Relaxed structures from a DFT study of one Zr atom on free-standing monolayer 1H-TaS2 with one S vacancy in the upper face

They can include metastable forms and reference structures, such as a clean host or a free molecule. Learned potentials proposed many of the starting structures, and made any amorphous part.

A slab (S31Ta16Zr, net moment 2 μB), relaxed in rev-vdW-DF2:
48
Lattice="13.3021 0 0 -6.6511 11.52 0 0 0 17" pbc="T T F"
S 13.255 0.023 6.556
S 9.94 0.005 6.672
S 1.676 2.927 6.68
S 8.291 2.889 6.748
S 11.613 2.904 6.673
S -4.974 8.627 6.728
S 4.952 8.599 6.681
S -3.31 11.507 6.727
S 4.973 2.896 6.784
S -0.007 5.772 6.753
S 3.327 5.755 6.81
S 6.627 5.761 6.785
S 9.971 5.762 6.777
S 1.645 8.633 6.751
S -1.689 8.65 6.769
S -0.008 11.517 6.775
Ta 1.588 0.936 8.12
Ta 6.631 9.672 8.122
Ta 11.619 0.969 8.162
Ta 4.999 0.97 8.316
Ta 8.344 0.98 8.31
Ta -0.026 3.798 8.261
Ta 3.277 3.802 8.343
Ta 6.679 3.82 8.348
Ta 9.97 3.797 8.312
Ta -1.646 6.738 8.33
Ta 1.622 6.74 8.341
Ta 8.307 6.699 8.319
Ta 4.992 6.774 8.343
Ta -3.351 9.611 8.326
Ta -0.011 9.57 8.329
Ta 3.345 9.636 8.261
S 10.063 0.008 9.826
S 1.563 2.756 9.839
S 11.672 2.794 9.828
S 5.041 8.781 9.838
S 6.666 0.007 9.868
S 3.296 0.079 9.891
S 4.971 2.887 9.894
S 8.322 2.871 9.903
S -0.011 5.71 9.879
S 9.974 5.737 9.869
S 3.32 5.758 9.89
S 6.632 5.765 9.895
S 8.226 8.622 9.893
S -1.709 8.663 9.905
S 1.696 8.668 9.879
Zr -5.634 10.931 10.444

A slab (S31Ta16Zr, net moment 2 μB), relaxed in rev-vdW-DF2:
48
Lattice="13.3021 0 0 -6.6511 11.52 0 0 0 17" pbc="T T F"
S 6.646 11.476 6.554
S -1.666 2.908 6.729
S 1.662 2.904 6.732
S 4.977 8.617 6.673
S 8.317 8.616 6.675
S -3.277 11.514 6.685
S 3.272 11.512 6.68
S 6.648 0.005 6.81
S 4.987 2.873 6.783
S 8.296 2.869 6.786
S 0.002 5.739 6.768
S 6.643 5.747 6.751
S 3.324 5.76 6.771
S 9.972 5.762 6.774
S -1.651 8.624 6.757
S 1.654 8.621 6.752
Ta 1.602 0.907 8.122
Ta 11.69 0.913 8.119
Ta 6.649 9.588 8.167
Ta 4.948 0.95 8.341
Ta 8.373 0.942 8.343
Ta 0.001 3.814 8.33
Ta 9.958 3.843 8.317
Ta 3.335 3.853 8.322
Ta 6.645 3.875 8.348
Ta -1.642 6.705 8.33
Ta 1.644 6.702 8.331
Ta 5.013 6.745 8.315
Ta 8.275 6.74 8.311
Ta -3.361 9.596 8.259
Ta 0.013 9.559 8.338
Ta 3.362 9.595 8.262
S 5.04 8.718 9.832
S 8.256 8.72 9.827
S -3.475 11.499 9.828
S 3.475 11.497 9.837
S 1.719 2.813 9.896
S 11.573 2.819 9.891
S 4.982 2.872 9.897
S 8.304 2.871 9.892
S -0.001 5.715 9.911
S 3.342 5.777 9.881
S 6.645 5.779 9.901
S 9.953 5.776 9.869
S -1.707 8.653 9.87
S 1.707 8.651 9.878
S -0.004 11.518 9.886
Zr -0.011 1.188 10.446

A slab (S31Ta16Zr, net moment 2 μB), relaxed in rev-vdW-DF2:
48
Lattice="13.3021 0 0 -6.6511 11.52 0 0 0 17" pbc="T T F"
S 0.017 0.013 6.554
S 1.659 2.889 6.673
S 11.601 2.92 6.68
S 4.949 8.618 6.732
S 8.325 8.59 6.685
S -3.322 11.517 6.675
S 3.282 11.497 6.731
S 4.977 2.881 6.751
S 8.295 2.889 6.785
S 3.306 5.75 6.771
S 9.952 5.748 6.81
S -0.008 5.766 6.754
S 6.637 5.753 6.783
S -1.661 8.627 6.755
S 1.661 8.638 6.768
S -0.022 11.511 6.774
Ta 11.687 0.929 8.12
Ta 6.647 9.666 8.122
Ta 1.654 0.956 8.167
Ta 4.934 0.971 8.311
Ta 8.282 0.964 8.317
Ta 0.005 3.798 8.262
Ta 3.298 3.794 8.315
Ta 6.599 3.816 8.348
Ta 10.001 3.786 8.342
Ta -1.642 6.721 8.338
Ta 1.651 6.734 8.331
Ta 4.963 6.694 8.322
Ta 8.284 6.75 8.341
Ta -3.358 9.62 8.26
Ta 0.003 9.579 8.33
Ta 3.33 9.598 8.331
S 3.209 -0.001 9.827
S -1.587 2.751 9.837
S 1.603 2.784 9.833
S -5.063 8.769 9.829
S 6.607 0.001 9.87
S 9.979 0.076 9.889
S 4.949 2.864 9.901
S 8.298 2.882 9.892
S -0.007 5.705 9.876
S 3.301 5.725 9.881
S 6.636 5.758 9.897
S 9.958 5.752 9.886
S 5.055 8.612 9.897
S -1.714 8.66 9.872
S 1.682 8.652 9.911
Zr 5.599 10.924 10.446

A slab (S31Ta16Zr, net moment 2 μB), relaxed in rev-vdW-DF2:
48
Lattice="13.3021 0 0 -6.6511 11.52 0 0 0 17" pbc="T T F"
Zr -0.017 0.959 6.776
S 6.653 5.73 6.796
S -4.94 8.641 6.791
S 4.944 8.655 6.794
S 6.655 0.011 6.853
S 1.625 2.849 6.939
S 4.978 2.859 6.861
S 8.329 2.855 6.861
S -0.004 5.713 6.874
S 9.977 5.749 6.857
S 3.328 5.754 6.853
S -1.681 8.634 6.859
S 1.683 8.645 6.868
S 3.117 0.018 6.955
S 10.188 0.023 6.963
S -1.639 2.858 6.951
Ta 4.961 0.95 8.413
Ta 8.339 0.955 8.418
Ta 3.347 3.872 8.445
Ta 6.657 3.872 8.395
Ta -1.663 6.695 8.43
Ta 1.656 6.693 8.423
Ta 5.043 6.665 8.398
Ta 8.267 6.657 8.404
Ta 6.664 9.201 8.377
Ta -0.017 9.597 8.41
Ta 0 3.928 8.547
Ta 9.937 3.879 8.459
Ta -3.298 9.591 8.45
Ta 3.311 9.589 8.454
Ta 1.95 1.198 8.85
Ta 11.344 1.203 8.865
S 6.648 11.422 9.184
S 6.651 0.013 9.952
S 5.014 2.868 9.964
S 8.284 2.863 9.979
S 6.648 5.725 10.01
S 0.002 5.83 10.045
S 3.354 5.793 9.979
S 9.95 5.792 9.994
S -4.953 8.581 10.011
S -1.644 8.623 9.989
S 1.644 8.628 9.977
S 4.956 8.585 10.007
S -1.683 3.084 10.224
S 1.689 3.078 10.218
S -3.209 11.404 10.161
S 3.199 11.406 10.167

A slab (S31Ta16Zr, net moment 2 μB), relaxed in rev-vdW-DF2:
48
Lattice="13.3021 0 0 -6.6511 11.52 0 0 0 17" pbc="T T F"
S -1.645 2.911 6.793
S 8.279 2.892 6.792
Zr -5.821 11.042 6.778
S 3.299 11.477 6.793
S 6.635 0.001 6.855
S 4.957 2.878 6.857
S -0.02 5.738 6.862
S 3.326 5.751 6.854
S 6.63 5.776 6.856
S 9.96 5.761 6.853
S -5.007 8.678 6.941
S -1.712 8.661 6.869
S 1.665 8.655 6.862
S -3.369 11.505 6.944
S 1.567 2.685 6.959
S 5.098 8.807 6.959
Ta 8.278 1.034 8.4
Ta 11.288 1.154 8.381
Ta 3.299 3.811 8.414
Ta 6.667 3.823 8.393
Ta 9.888 3.822 8.399
Ta -1.693 6.733 8.423
Ta 1.649 6.719 8.407
Ta 4.992 6.746 8.413
Ta 8.32 6.677 8.448
Ta -0.033 9.606 8.424
Ta 5.025 0.967 8.451
Ta -0.014 3.857 8.451
Ta -3.255 9.55 8.545
Ta 3.295 9.591 8.452
Ta 2.014 1.088 8.861
Ta 6.706 9.225 8.856
S 13.21 0.048 9.186
S 3.328 5.751 9.945
S 6.686 0.004 9.984
S 9.901 -0.001 10.009
S 4.986 2.909 9.971
S 8.275 2.895 10.009
S 11.595 2.934 10.009
S 6.619 5.738 9.97
S 9.982 5.717 9.982
S -0.012 5.778 9.98
S -1.61 8.601 10.045
S 1.634 8.627 9.981
S 1.614 3.041 10.161
S -4.833 8.516 10.22
S 4.819 8.591 10.159
S -3.145 11.432 10.222

A slab (S31Ta16Zr, net moment 2 μB), relaxed in rev-vdW-DF2:
48
Lattice="13.3021 0 0 -6.6511 11.52 0 0 0 17" pbc="T T F"
Zr 5.047 10.6 6.357
S 9.783 0.099 7.306
S -1.669 2.894 7.315
S 4.979 8.428 7.299
S -4.98 8.631 7.314
S 3.363 0.043 7.424
S 6.598 0.032 7.441
S 0.182 0.104 7.432
S 1.72 2.893 7.421
S 4.979 2.879 7.447
S 3.329 5.706 7.433
S 9.956 5.75 7.404
S 0.012 5.756 7.409
S 1.635 8.624 7.351
S -1.662 8.654 7.409
S 8.272 2.907 7.454
S 6.65 5.722 7.451
Ta 11.6 0.971 8.836
Ta 6.643 9.561 8.837
Ta -0.004 3.794 8.94
Ta -3.367 9.615 8.944
Ta 3.302 9.583 8.882
Ta 1.724 0.994 8.992
Ta 4.993 1.017 9.042
Ta 8.25 0.986 9.019
Ta 3.363 3.828 9.04
Ta 6.598 3.816 9.047
Ta 9.992 3.815 8.962
Ta -1.671 6.715 8.954
Ta 1.701 6.728 8.964
Ta 4.975 6.661 9.018
Ta 8.303 6.744 8.961
Ta 0.029 9.619 8.966
S 5.016 8.714 10.44
S 3.399 11.508 10.435
S 11.674 2.789 10.48
S 0.002 5.747 10.499
S 9.966 5.758 10.514
S -1.675 8.65 10.503
S 1.694 8.657 10.504
S 8.25 8.716 10.482
S 1.623 2.86 10.562
S 4.977 2.881 10.643
S 8.341 2.892 10.563
S 3.306 5.772 10.584
S 6.669 5.79 10.566
S -3.369 11.494 10.564
S -0.009 11.498 10.579

A slab (S31Ta16Zr, net moment 2 μB), relaxed in rev-vdW-DF2:
48
Lattice="13.3021 0 0 -6.6511 11.52 0 0 0 17" pbc="T T F"
S -1.639 3.439 6.098
S 8.279 3.159 6.267
S -0.128 11.367 6.405
S 1.672 2.943 6.452
S 4.975 2.945 6.499
S -3.257 11.477 6.478
S 6.631 5.849 6.599
S -3.332 5.941 6.558
S 0.112 5.933 6.595
S -4.944 8.596 6.639
S -1.633 8.64 6.619
S 3.366 5.837 6.693
S 1.821 8.732 6.885
S 4.923 8.702 6.872
S -6.402 11.245 6.97
Zr 11.87 1.388 7.242
S 3.28 11.416 7.259
Ta 7.992 1.246 7.607
Ta 10.007 3.975 7.934
Ta 1.946 1.097 8.03
Ta 0.049 3.975 8.026
Ta 4.956 1.016 8.052
Ta 3.355 3.795 8.138
Ta 6.637 3.888 8.069
Ta -1.624 6.738 8.181
Ta 8.305 6.693 8.219
Ta -3.272 9.599 8.183
Ta -0.023 9.585 8.209
Ta 1.712 6.7 8.298
Ta 5.065 6.69 8.288
Ta 6.773 9.258 8.326
Ta 3.395 9.506 8.756
S 11.716 2.705 9.423
S 6.768 0.097 9.532
Ta 9.979 1.063 9.478
S 8.386 2.868 9.558
S 3.355 0.036 9.705
S 1.609 2.86 9.656
S 5.032 2.875 9.659
S 10.027 5.663 9.685
S 6.716 5.647 9.782
S -0.007 5.705 9.755
S 3.365 5.678 9.792
S -1.654 8.639 9.775
S -4.834 8.605 9.873
S 5.201 8.468 10.035
S 1.523 8.581 9.95
S 3.525 10.824 10.902

A slab (S31Ta16Zr, net moment 2 μB), relaxed in rev-vdW-DF2:
48
Lattice="13.3021 0 0 -6.6511 11.52 0 0 0 17" pbc="T T F"
S -1.619 3.481 6.102
S 8.313 2.997 6.326
S -0.156 11.405 6.455
S 1.51 2.648 6.587
S 4.951 2.893 6.593
S -3.357 5.984 6.556
S 0.119 6.012 6.584
S 3.396 5.808 6.694
S 6.655 5.786 6.679
S -1.71 8.708 6.676
S 8.259 8.727 6.824
S -3.484 11.479 6.751
S 1.818 8.793 6.862
S 5.03 8.74 6.97
Zr 12.317 1.431 7.126
S 3.545 11.5 7.119
Ta 8.102 1.09 7.724
Ta 10.016 3.965 7.886
Ta 0.131 4.09 8.038
Ta 4.96 0.983 8.136
Ta 6.715 3.787 8.126
Ta 3.282 3.798 8.175
Ta -1.649 6.797 8.193
Ta -0.041 9.596 8.238
Ta 1.75 6.745 8.28
Ta 5.053 6.659 8.328
Ta 8.326 6.671 8.264
Ta -3.323 9.607 8.352
Ta 1.823 1.035 8.488
Ta 6.749 9.303 8.612
Ta 3.403 9.524 8.695
S 13.021 0.069 9.208
S -1.552 2.911 9.292
Ta 10.39 0.945 9.389
S 6.745 0.094 9.593
S 8.591 2.686 9.585
S 5.033 2.875 9.692
S -3.254 5.638 9.681
S 1.644 3.001 9.832
S 6.736 5.584 9.804
S 3.363 5.666 9.806
S 0.019 5.797 9.759
S -1.619 8.627 9.845
S 3.437 0.005 9.925
S 1.537 8.591 9.932
S -4.847 8.492 10.036
S 5.073 8.404 10.116
S 3.401 10.821 10.898

A slab (S31Ta16Zr, net moment 2 μB), relaxed in rev-vdW-DF2:
48
Lattice="13.3021 0 0 -6.6511 11.52 0 0 0 17" pbc="T T F"
S -1.631 3.191 6.656
S 1.68 3.005 6.803
S 3.142 11.341 6.79
S 8.264 2.884 6.927
S -3.15 11.366 6.92
S 4.996 2.915 6.972
S -3.311 5.852 6.972
S 0.04 5.886 6.98
S 0.029 11.515 6.99
S 3.391 5.796 7.076
S 6.632 5.77 7.051
S 1.685 8.629 7.069
S -4.929 8.652 7.142
S -1.643 8.681 7.088
S 5.112 8.705 7.169
S 13.256 0.038 7.602
Ta 11.226 1.274 7.905
Ta 2.022 1.096 8.182
Ta 0.052 3.936 8.415
Ta 9.916 3.879 8.441
Ta 5.109 1.029 8.525
Ta 8.308 1.005 8.546
Ta 3.322 3.814 8.564
Ta 6.674 3.797 8.572
Ta -1.651 6.738 8.587
Ta 1.699 6.72 8.624
Ta 8.336 6.662 8.605
Ta 0.021 9.637 8.635
Ta 3.334 9.584 8.614
Ta 5.035 6.715 8.668
Ta -3.279 9.575 8.731
Ta 6.823 9.424 8.866
S -1.666 2.898 9.895
S 10.251 0.108 9.974
Zr -0.259 0.842 10.078
S 1.566 2.791 10.07
S 4.978 2.829 10.148
S 8.366 2.892 10.109
S -3.266 5.684 10.115
S 0.01 5.71 10.114
S -4.745 11.071 10.14
S 6.678 0.041 10.164
S 3.343 5.71 10.173
S 6.66 5.683 10.172
S -1.61 8.645 10.228
S 1.704 8.649 10.195
S 8.427 8.322 10.344
S 5.004 8.703 10.282

A slab (S31Ta16Zr, net moment 2 μB), relaxed in rev-vdW-DF2:
48
Lattice="13.3021 0 0 -6.6511 11.52 0 0 0 17" pbc="T T F"
S 4.891 8.506 5.935
S 8.345 8.472 5.869
S -1.593 8.608 5.945
S 3.184 11.465 5.898
S -1.627 3.004 5.968
S 1.621 8.592 6.04
S 6.586 0.003 6.084
S 8.295 2.877 6.125
S 6.657 5.631 6.111
S 9.978 5.663 6.078
S 0.006 5.776 6.068
S 4.891 2.868 6.199
S 3.309 5.662 6.186
S 1.634 2.69 6.585
S 6.666 11.428 6.64
Ta 11.381 1.085 7.31
Ta 6.632 9.205 7.409
Ta -3.289 9.218 7.485
Ta 3.275 9.573 7.548
Ta 8.313 0.96 7.645
Ta 8.362 6.634 7.633
Ta -1.718 6.712 7.634
Ta -0.001 9.602 7.623
Ta 5.192 1.097 7.726
Ta 9.998 3.784 7.667
Ta -0.002 4.04 7.699
Ta 5.039 6.648 7.65
Ta 1.647 6.742 7.683
Ta 6.662 3.794 7.753
Ta 3.309 3.913 7.894
S -3.514 11.504 8.212
Zr 0.903 1.24 8.665
S 5.004 8.711 9.114
S 8.271 8.651 9.13
S 3.425 11.488 9.086
S -1.445 2.644 9.181
S 9.998 5.698 9.233
S 6.701 5.76 9.247
S -1.688 8.659 9.196
S 1.675 8.683 9.191
S 8.406 2.822 9.258
S -0.053 5.869 9.269
S 3.372 5.909 9.296
S 0.033 11.471 9.273
S 5.104 2.929 9.465
S 1.76 3.408 9.801
Ta 3.18 1.519 10.081
S 1.506 0.352 11.131

A slab (S31Ta16Zr, net moment 2 μB), relaxed in rev-vdW-DF2:
48
Lattice="13.3021 0 0 -6.6511 11.52 0 0 0 17" pbc="T T F"
S -1.615 3.041 6.84
S 4.834 8.513 6.776
S -4.811 8.593 6.84
S 3.157 11.436 6.787
S 6.627 0.004 7.017
S 1.709 2.93 6.996
S 5.034 2.894 6.994
S 8.329 2.907 7.031
S 3.322 5.712 7.021
S 6.693 5.738 7.037
S 0.013 5.78 7.027
S -1.625 8.63 7.019
S 1.614 8.603 6.959
S -3.24 11.515 6.996
S 9.979 5.751 7.054
S 0.102 0.042 7.814
Ta 11.305 1.089 8.148
Ta 6.597 9.22 8.137
Ta 0.017 3.856 8.549
Ta 3.263 9.552 8.456
Ta 5.035 1.027 8.604
Ta 8.28 0.967 8.553
Ta 2.028 1.144 8.626
Ta 3.416 3.814 8.604
Ta 6.641 3.816 8.611
Ta 10.008 3.819 8.588
Ta -1.656 6.734 8.596
Ta 1.698 6.737 8.579
Ta 4.985 6.675 8.551
Ta 8.323 6.749 8.592
Ta -3.29 9.578 8.558
Ta 0.036 9.609 8.579
S 11.741 2.689 10.043
S 8.197 8.816 10.046
S 8.359 2.877 10.146
S 0.021 5.737 10.135
S 3.346 5.756 10.147
S 6.677 5.778 10.142
S -1.654 8.656 10.149
S 1.717 8.662 10.132
S 5.007 8.676 10.055
S 3.385 11.503 10.058
S 6.676 0.001 10.153
S 1.642 2.909 10.207
S 5.03 2.891 10.209
S -3.321 5.75 10.153
Zr 5.846 11.028 10.224
S -3.29 11.476 10.216

A slab (S31Ta16Zr, net moment 2 μB), relaxed in rev-vdW-DF2:
48
Lattice="13.3021 0 0 -6.6511 11.52 0 0 0 17" pbc="T T F"
Zr 4.984 10.564 6.345
S 0.182 0.105 7.287
S 9.785 0.119 7.339
S 11.62 2.897 7.34
S 4.998 8.422 7.334
S 8.318 8.618 7.341
S 6.603 0.039 7.442
S 3.338 5.707 7.432
S 9.949 5.746 7.406
S 0.012 5.773 7.423
S -1.648 8.646 7.425
S 1.635 8.623 7.37
S 3.355 0.052 7.454
S 1.721 2.882 7.452
S 4.97 2.877 7.497
S 8.273 2.909 7.496
S 6.651 5.722 7.492
Ta 11.67 0.954 8.829
Ta 6.663 9.632 8.833
Ta -0.004 3.808 8.948
Ta 3.314 9.592 8.894
Ta 1.631 0.941 8.988
Ta 9.99 3.847 8.993
Ta 4.958 6.641 9.05
Ta -1.696 6.7 8.97
Ta 1.713 6.711 8.975
Ta 8.335 6.724 8.995
Ta -3.356 9.61 8.951
Ta 0.026 9.641 8.976
Ta 5.015 0.989 9.066
Ta 8.225 0.978 9.051
Ta 6.609 3.823 9.093
Ta 3.349 3.866 9.065
S 5.035 8.731 10.434
S 3.427 11.517 10.43
S 11.68 2.772 10.48
S 0.004 5.757 10.509
S -1.665 8.646 10.51
S 1.692 8.655 10.504
S 8.238 8.732 10.484
S 1.613 2.829 10.556
S 8.352 2.888 10.593
S -3.326 5.762 10.568
S 3.299 5.781 10.628
S 6.671 5.801 10.598
S -3.399 11.505 10.558
S -0.005 11.489 10.622
S 4.952 2.869 10.655

A slab (S31Ta16Zr, net moment 2 μB), relaxed in rev-vdW-DF2:
48
Lattice="13.3021 0 0 -6.6511 11.52 0 0 0 17" pbc="T T F"
S 1.656 3.005 6.434
S 8.395 3.204 6.401
S -0.027 11.346 6.444
S -3.152 11.45 6.442
S 4.923 2.929 6.512
S 6.664 5.842 6.581
S 0.073 5.909 6.63
S -4.902 8.605 6.63
S -3.244 5.796 6.728
S 3.3 5.809 6.673
S -1.546 8.62 6.68
S 4.944 8.646 6.799
S -1.607 2.847 6.884
S 1.865 8.76 6.892
S -6.521 11.364 7.037
S 10.089 0.1 7.621
Ta 7.964 1.314 7.658
Ta 1.931 1.095 7.824
Ta 5.029 1.023 8.082
Ta 3.288 3.83 8.143
Ta 6.542 3.899 8.069
Ta 0.06 4.07 8.128
Ta 5.018 6.637 8.237
Ta 8.302 6.703 8.23
Ta -3.222 9.612 8.17
Ta 10 3.9 8.312
Ta 1.72 6.722 8.327
Ta -1.595 6.757 8.293
Ta 6.729 9.302 8.254
Ta 0.072 9.588 8.282
Zr 12.082 1.166 8.747
Ta 3.482 9.446 8.707
S 3.326 0.054 9.618
S 6.925 0.122 9.662
S 1.335 2.606 9.65
S 4.921 2.871 9.676
S 8.116 3.017 9.668
S 3.336 5.658 9.808
S 6.677 5.682 9.764
S -3.318 5.825 9.823
S -4.851 8.685 9.814
S -1.621 8.699 9.829
Ta 9.493 1.077 9.859
S 0.027 5.735 9.863
S 5.228 8.328 9.962
S 1.658 8.618 10.016
S 11.169 2.881 10.357
S 4.409 10.984 10.599

A slab (S31Ta16Zr, net moment 2 μB), relaxed in rev-vdW-DF2:
48
Lattice="13.3021 0 0 -6.6511 11.52 0 0 0 17" pbc="T T F"
S -1.688 3.082 6.778
S 1.682 3.082 6.777
S -3.212 11.405 6.837
S 3.195 11.408 6.833
S 6.647 0.012 7.048
S 5.012 2.868 7.031
S 8.282 2.864 7.023
S 6.645 5.724 6.989
S -0.004 5.831 6.953
S 3.35 5.795 7.018
S 9.946 5.793 7.008
S -1.649 8.625 7.011
S 1.641 8.629 7.021
S 4.953 8.585 6.991
S 8.345 8.581 6.988
S 6.646 11.422 7.813
Ta 1.946 1.203 8.144
Ta 11.342 1.2 8.138
Ta -0.005 3.93 8.451
Ta 3.346 3.874 8.549
Ta 9.936 3.88 8.543
Ta -3.304 9.592 8.549
Ta 3.307 9.59 8.544
Ta 4.955 0.952 8.585
Ta 8.334 0.955 8.582
Ta 6.652 3.87 8.605
Ta -1.666 6.696 8.571
Ta 1.652 6.693 8.575
Ta 5.041 6.665 8.6
Ta 8.261 6.658 8.596
Ta 6.659 9.202 8.62
Ta -0.019 9.596 8.589
S 3.109 0.02 10.042
S 10.181 0.021 10.037
S -1.64 2.855 10.05
S 6.649 0.01 10.146
S 1.623 2.854 10.056
S 4.972 2.859 10.138
S 8.325 2.855 10.139
S -0.007 5.714 10.126
S 3.324 5.755 10.143
S 9.973 5.751 10.143
S -1.686 8.636 10.14
S 1.681 8.645 10.131
Zr -0.011 0.96 10.223
S 6.649 5.729 10.203
S -4.946 8.642 10.208
S 4.94 8.655 10.204

A slab (S31Ta16Zr, net moment 2 μB), relaxed in rev-vdW-DF2:
48
Lattice="13.3021 0 0 -6.6511 11.52 0 0 0 17" pbc="T T F"
S -1.661 3.006 6.395
S 4.89 3.188 6.413
S 3.145 11.442 6.428
S 8.372 2.929 6.515
S 0.015 11.346 6.45
S 6.626 5.834 6.573
S -0.085 5.933 6.594
S -3.318 5.816 6.664
S 3.237 5.784 6.744
S 1.546 8.625 6.679
S 4.907 8.605 6.65
S -4.948 8.655 6.806
S 1.607 2.835 6.915
S -1.874 8.772 6.885
S 6.535 11.363 7.076
S 3.198 0.122 7.661
Ta 5.333 1.308 7.681
Ta 11.363 1.097 7.782
Ta 8.267 1.025 8.077
Ta 10.03 3.844 8.127
Ta 6.74 3.89 8.068
Ta -0.081 4.1 8.082
Ta 8.255 6.637 8.229
Ta 5.003 6.696 8.237
Ta 3.206 9.609 8.175
Ta 3.308 3.898 8.347
Ta -1.722 6.727 8.309
Ta 1.586 6.758 8.289
Ta 6.574 9.291 8.284
Ta -0.085 9.586 8.284
Ta -3.492 9.446 8.706
Zr 1.197 1.186 8.804
S 9.99 0.063 9.603
S -1.315 2.61 9.612
S 6.38 0.107 9.674
S 8.39 2.876 9.663
S 5.196 3.015 9.687
S -0.037 5.727 9.848
S 6.627 5.677 9.772
S 9.961 5.663 9.789
S 3.307 5.833 9.832
S 1.618 8.699 9.831
S 4.841 8.681 9.826
Ta 3.808 1.083 9.89
S 8.082 8.314 9.974
S -1.665 8.606 10.013
S 2.16 2.869 10.416
S -4.408 10.97 10.605
